Relaxed surfaces of Cd2Ta2O7 (Fd-3m)

Miller indices refer to the conventional cell with roughly a = 10.4 Å. A slab's termination, or an adsorbate's site, needn't be the most stable one. Unless it was free, the lattice is the bulk crystal's, which may come from another functional.

A (111) slab (16 Cd, 56 O and 16 Ta atoms), relaxed in r2SCAN with the first 32 atoms held:
88
Lattice="7.3477 0 0 0 12.7266 0 0 0 26.8988" pbc="T T F"
Ta 0 2.121 11.542
Ta 3.674 2.121 11.542
Cd 1.837 5.303 11.542
Ta 5.511 5.303 11.542
Ta 0 8.484 11.542
Ta 3.674 8.484 11.542
Ta 1.837 11.666 11.542
Cd 5.511 11.666 11.542
O 5.511 1.545 11.95
O 4.093 4 11.95
O 6.928 4 11.95
O 1.837 7.908 11.95
O 0.419 10.363 11.95
O 3.254 10.363 11.95
O 0.419 1.879 13.449
O 3.254 1.879 13.449
O 5.511 5.787 13.449
O 4.093 8.242 13.449
O 6.928 8.242 13.449
O 1.837 12.15 13.449
O 1.837 5.303 13.792
O 5.511 11.666 13.792
Ta 1.837 1.061 14.542
Cd 5.511 1.061 14.542
Cd 0 4.242 14.542
Cd 3.674 4.242 14.542
Cd 1.837 7.424 14.542
Ta 5.511 7.424 14.542
Cd 0 10.606 14.542
Cd 3.674 10.606 14.542
O 5.511 3.182 15.292
O 1.837 9.545 15.292
O 5.474 3.205 6.992
O 2.732 10.528 7.308
O 1.824 7.697 7.659
O 1.783 0.993 8.084
O 5.5 7.435 8.087
Ta 1.986 9.367 8.495
Cd 3.426 12.39 8.501
Cd 3.636 6.467 8.558
Cd 0.067 6.566 8.589
Cd 1.841 3.022 8.694
Ta 5.495 3.183 8.739
Cd 5.55 9.464 8.717
Cd 0.088 12.641 8.751
O 1.859 5.151 9.228
O 5.513 11.643 9.185
O 4.003 2.334 9.504
O 6.986 2.307 9.51
O 5.505 4.895 9.494
O 0.334 8.897 9.58
O 3.408 8.859 9.596
O 1.721 11.121 9.664
O 0.383 0.254 11.137
O 3.263 0.255 11.093
O 1.831 2.688 11.113
O 4.085 6.599 11.058
O 6.938 6.591 11.064
O 5.507 9.071 11.164
O 3.433 0.288 15.535
O 3.98 6.416 15.546
O 6.868 6.544 15.522
O 2.075 2.781 15.593
O 5.42 9.017 15.581
O 0.56 0.377 15.697
O 0.39 4.356 16.855
O 1.783 6.934 17.045
O 4.25 10.952 17.12
Ta 3.783 0.047 17.371
Ta 3.674 6.38 17.413
Cd 1.453 9.228 17.404
O 7.105 10.805 17.378
O 5.645 0.633 17.512
Cd 5.737 3.055 17.482
Ta 1.871 3.152 17.467
Ta 7.323 6.191 17.717
O 3.442 2.027 17.788
O 5.388 5.559 17.785
Ta 5.506 9.556 17.898
O 2.882 4.686 17.982
O 4.021 8.124 17.987
O 6.872 8.107 17.975
O 2.105 12.38 18.103
Ta 0.127 12.653 18.105
O 0.564 2.009 18.177
O 0.489 5.658 19.29
O 5.332 10.07 19.528
O 7.137 12.433 19.765

A (211) slab (20 Cd, 70 O and 20 Ta atoms), relaxed in r2SCAN with the first 38 atoms held:
110
Lattice="7.3477 0 0 0 17.9982 0 0 0 25.5055" pbc="T T F"
O 1.837 10.906 11.116
O 1.837 15.406 11.116
O 4.093 3.407 11.45
O 6.928 3.407 11.45
O 4.093 16.906 11.45
O 6.928 16.906 11.45
Cd 0 5.999 11.692
Cd 3.674 5.999 11.692
Ta 0 14.998 11.692
Ta 3.674 14.998 11.692
O 0.419 8.592 11.934
O 3.254 8.592 11.934
O 0.419 13.091 11.934
O 3.254 13.091 11.934
O 5.511 1.092 12.268
O 5.511 14.591 12.268
O 1.837 0.75 12.753
Cd 1.837 3 12.753
Ta 5.511 3 12.753
O 1.837 5.249 12.753
Ta 1.837 11.999 12.753
Cd 5.511 11.999 12.753
O 5.511 4.907 13.237
O 5.511 9.407 13.237
O 0.419 10.906 13.571
O 3.254 10.906 13.571
O 0.419 15.406 13.571
O 3.254 15.406 13.571
Cd 0 0 13.813
Cd 3.674 0 13.813
Ta 0 8.999 13.813
Ta 3.674 8.999 13.813
O 4.093 2.592 14.055
O 6.928 2.592 14.055
O 4.093 7.092 14.055
O 6.928 7.092 14.055
O 1.837 8.592 14.39
O 1.837 13.091 14.39
O 5.48 14.528 7.086
O 3.446 6.084 7.272
O 1.086 7.537 7.263
Ta 7.303 8.877 7.5
Cd 1.925 0.864 7.696
O 0.297 2.26 7.704
O 3.232 2.565 7.755
O 5.796 8.053 7.842
Ta 2.06 5.987 8.445
O 0.498 4.92 8.562
Cd 5.294 5.886 8.618
Cd 1.851 14.937 8.71
Ta 5.499 15.174 8.719
O 1.867 17.032 8.724
O 1.843 12.795 8.766
O 5.495 17.002 8.885
O 5.471 3.715 9.039
O 0.416 9.583 9.116
Ta 7.325 3.025 9.316
O 3.384 9.58 9.417
Ta 3.648 3.004 9.494
O 3.138 5.033 9.656
Cd 3.59 11.916 9.688
O 6.973 14.49 9.724
Cd 0.11 12.069 9.782
O 4.052 14.478 9.756
O 4.031 1.142 9.937
O 6.915 1.182 9.94
O 1.757 7.259 9.872
O 1.772 2.797 10.065
Ta 2.034 9.037 10.54
Ta 5.522 0.139 10.597
O 5.565 11.288 10.615
O 5.539 6.828 10.668
Cd 5.536 9.009 10.7
Cd 1.833 17.953 10.724
Cd 1.833 6.045 14.781
Cd 5.536 14.989 14.805
O 5.539 17.17 14.838
Ta 5.522 5.861 14.908
O 5.565 12.71 14.89
Ta 2.034 14.96 14.965
O 1.772 3.202 15.441
O 6.915 4.817 15.566
O 4.031 4.857 15.568
O 1.757 16.739 15.634
O 4.052 9.519 15.75
Cd 0.11 11.928 15.723
O 3.138 0.966 15.849
O 6.973 9.508 15.781
Cd 3.59 12.082 15.818
Ta 3.648 2.995 16.012
O 3.384 14.418 16.088
Ta 7.325 2.974 16.19
O 0.416 14.415 16.389
O 5.471 2.285 16.467
O 5.495 6.995 16.621
O 1.843 11.203 16.739
O 1.867 6.966 16.782
Ta 5.499 8.824 16.787
Cd 1.851 9.06 16.795
Cd 5.294 0.113 16.887
O 0.498 1.079 16.944
Ta 2.06 0.012 17.06
O 5.796 15.945 17.664
O 3.232 3.435 17.751
O 0.297 3.739 17.801
Cd 1.925 5.135 17.81
Ta 7.303 15.12 18.006
O 1.086 16.46 18.243
O 3.446 17.914 18.233
O 5.48 9.469 18.42

A (331) slab (20 Cd, 70 O and 20 Ta atoms), relaxed in r2SCAN with the first 43 atoms held:
110
Lattice="7.3477 0 0 3.6739 16.014 0 0 0 26.6318" pbc="T T F"
Ta 3.674 0.843 11.136
Ta 7.348 0.843 11.136
Cd 5.511 8.85 11.136
Ta 9.185 8.85 11.136
O 5.511 0.156 11.298
O 3.254 7.682 11.842
O 7.767 7.682 11.842
O 5.511 13.641 11.894
O 9.185 13.064 12.03
O 4.093 2.432 12.218
O 6.928 2.432 12.218
Cd 1.837 3.793 12.328
Ta 5.511 3.793 12.328
Cd 3.674 11.8 12.328
Cd 7.348 11.8 12.328
O 4.093 5.153 12.438
O 6.928 5.153 12.438
O 5.511 10.536 12.626
O 9.185 9.958 12.762
O 4.093 15.918 12.814
O 6.928 15.918 12.814
O 5.511 7.43 13.358
Ta 3.674 6.743 13.52
Ta 7.348 6.743 13.52
Ta 5.511 14.75 13.52
Cd 9.185 14.75 13.52
O 1.837 6.056 13.682
O 4.093 13.582 14.226
O 6.928 13.582 14.226
O 5.511 3.527 14.278
O 1.837 2.95 14.414
O 3.254 8.332 14.602
O 7.767 8.332 14.602
Cd 3.674 1.686 14.712
Cd 7.348 1.686 14.712
Cd 5.511 9.693 14.712
Ta 9.185 9.693 14.712
O 3.254 11.053 14.822
O 7.767 11.053 14.822
O 5.511 0.421 15.01
O 5.511 15.858 15.146
O 4.093 5.804 15.198
O 6.928 5.804 15.198
O 3.353 6.863 7.23
O 7.658 6.865 7.237
Cd 5.504 7.037 7.516
O 3.123 9.487 7.468
O 7.898 9.49 7.463
Ta 1.833 7.907 7.598
O 3.998 3.771 7.891
O 7.032 3.769 7.893
O 9.184 14.706 7.985
Cd 3.621 15.75 8.014
Cd 7.402 15.753 8.016
O 5.512 14.765 8.07
O 5.511 10.616 8.285
Cd 1.842 3.736 8.357
O 9.185 11.642 8.465
Ta 3.61 10.844 8.68
Ta 7.411 10.845 8.679
Ta 5.515 3.057 8.76
O 4.201 1.578 9.317
O 6.82 1.574 9.315
O 1.836 7.75 9.472
O 4.118 12.563 9.492
O 6.905 12.563 9.492
O 5.51 7.114 9.76
Ta 5.511 13.89 9.925
Cd 9.185 13.856 10.004
Cd 3.7 5.929 10.178
Cd 7.321 5.929 10.17
O 4.035 15.144 10.229
O 6.987 15.144 10.23
O 5.515 4.138 10.287
O 1.836 4.815 10.289
O 3.338 9.956 10.312
O 7.683 9.955 10.31
O 1.837 1.507 10.882
O 9.144 13.37 15.678
Cd 1.819 4.577 15.953
Ta 7.266 12.64 16.042
Ta 3.639 12.679 16.036
O 5.459 11.938 16.096
Ta 5.578 4.717 16.158
O 9.191 9.338 16.643
O 1.036 1.57 16.677
O 4.133 3.369 16.695
O 5.511 8.663 16.66
O 4.033 14.402 16.946
Cd 8.88 15.277 16.852
O 7.014 3.657 16.969
Cd 3.682 7.399 17.015
O 6.749 14.274 16.956
O 1.812 6.382 17.088
Cd 7.321 7.438 17.06
Ta 5.378 15.797 17.156
O 5.848 1.176 17.536
O 5.416 5.901 17.523
O 3.067 11.791 17.572
O 7.89 11.761 17.573
O 3.41 0.612 17.805
Ta 9.166 10.314 18.229
Ta 7.249 2.086 18.25
Ta 4.049 2.366 18.314
Cd 5.488 9.863 18.501
O 0.788 0.453 18.794
O 2.458 2.899 18.952
O 3.376 9.612 19.01
O 7.612 9.559 18.979
O 5.675 2.806 19.315

A (110) slab (12 Cd, 42 O and 12 Ta atoms), relaxed in r2SCAN with the first 22 atoms held:
66
Lattice="7.3477 0 0 0 10.3912 0 0 0 24.504" pbc="T T F"
Ta 0 0 11.124
Ta 3.674 0 11.124
O 1.837 0.706 11.124
O 5.511 3.304 11.124
O 1.837 3.897 11.124
Cd 0 5.196 11.124
Cd 3.674 5.196 11.124
O 5.511 6.495 11.124
O 1.837 7.088 11.124
O 5.511 9.685 11.124
O 4.093 1.299 12.541
O 6.928 1.299 12.541
O 0.419 9.092 12.541
O 3.254 9.092 12.541
Cd 1.837 2.598 12.961
Ta 5.511 2.598 12.961
Ta 1.837 7.793 12.961
Cd 5.511 7.793 12.961
O 4.093 3.897 13.38
O 6.928 3.897 13.38
O 0.419 6.495 13.38
O 3.254 6.495 13.38
O 1.837 4.973 6.843
O 5.511 5.419 6.843
O 5.511 2.029 7.43
O 1.837 8.363 7.43
Ta 0 5.196 7.519
Ta 3.674 5.196 7.519
Cd 0 0 7.579
Cd 3.674 0 7.579
O 1.837 1.095 7.723
O 5.511 9.297 7.723
O 3.927 3.883 8.709
O 7.095 3.883 8.709
O 0.253 6.508 8.709
O 3.421 6.508 8.709
Ta 5.511 2.452 9.199
Ta 1.837 7.94 9.199
Cd 1.837 2.414 9.461
Cd 5.511 7.977 9.461
O 4.08 1.316 9.679
O 6.942 1.316 9.679
O 0.406 9.075 9.679
O 3.268 9.075 9.679
O 1.837 1.161 14.634
O 5.511 9.231 14.634
O 5.511 1.775 14.759
O 1.837 4.358 14.84
O 5.511 6.034 14.84
O 1.837 8.617 14.759
Cd 0 0 15.018
Cd 3.674 0 15.018
Ta 0 5.196 14.963
Ta 3.674 5.196 14.963
O 4.254 3.952 16.24
O 6.767 3.952 16.24
O 0.581 6.439 16.24
O 3.093 6.439 16.24
Cd 1.837 2.33 16.499
Ta 5.511 2.403 16.521
Ta 1.837 7.988 16.521
Cd 5.511 8.062 16.499
O 3.921 1.525 17.026
O 7.1 1.525 17.026
O 0.247 8.866 17.026
O 3.427 8.866 17.026
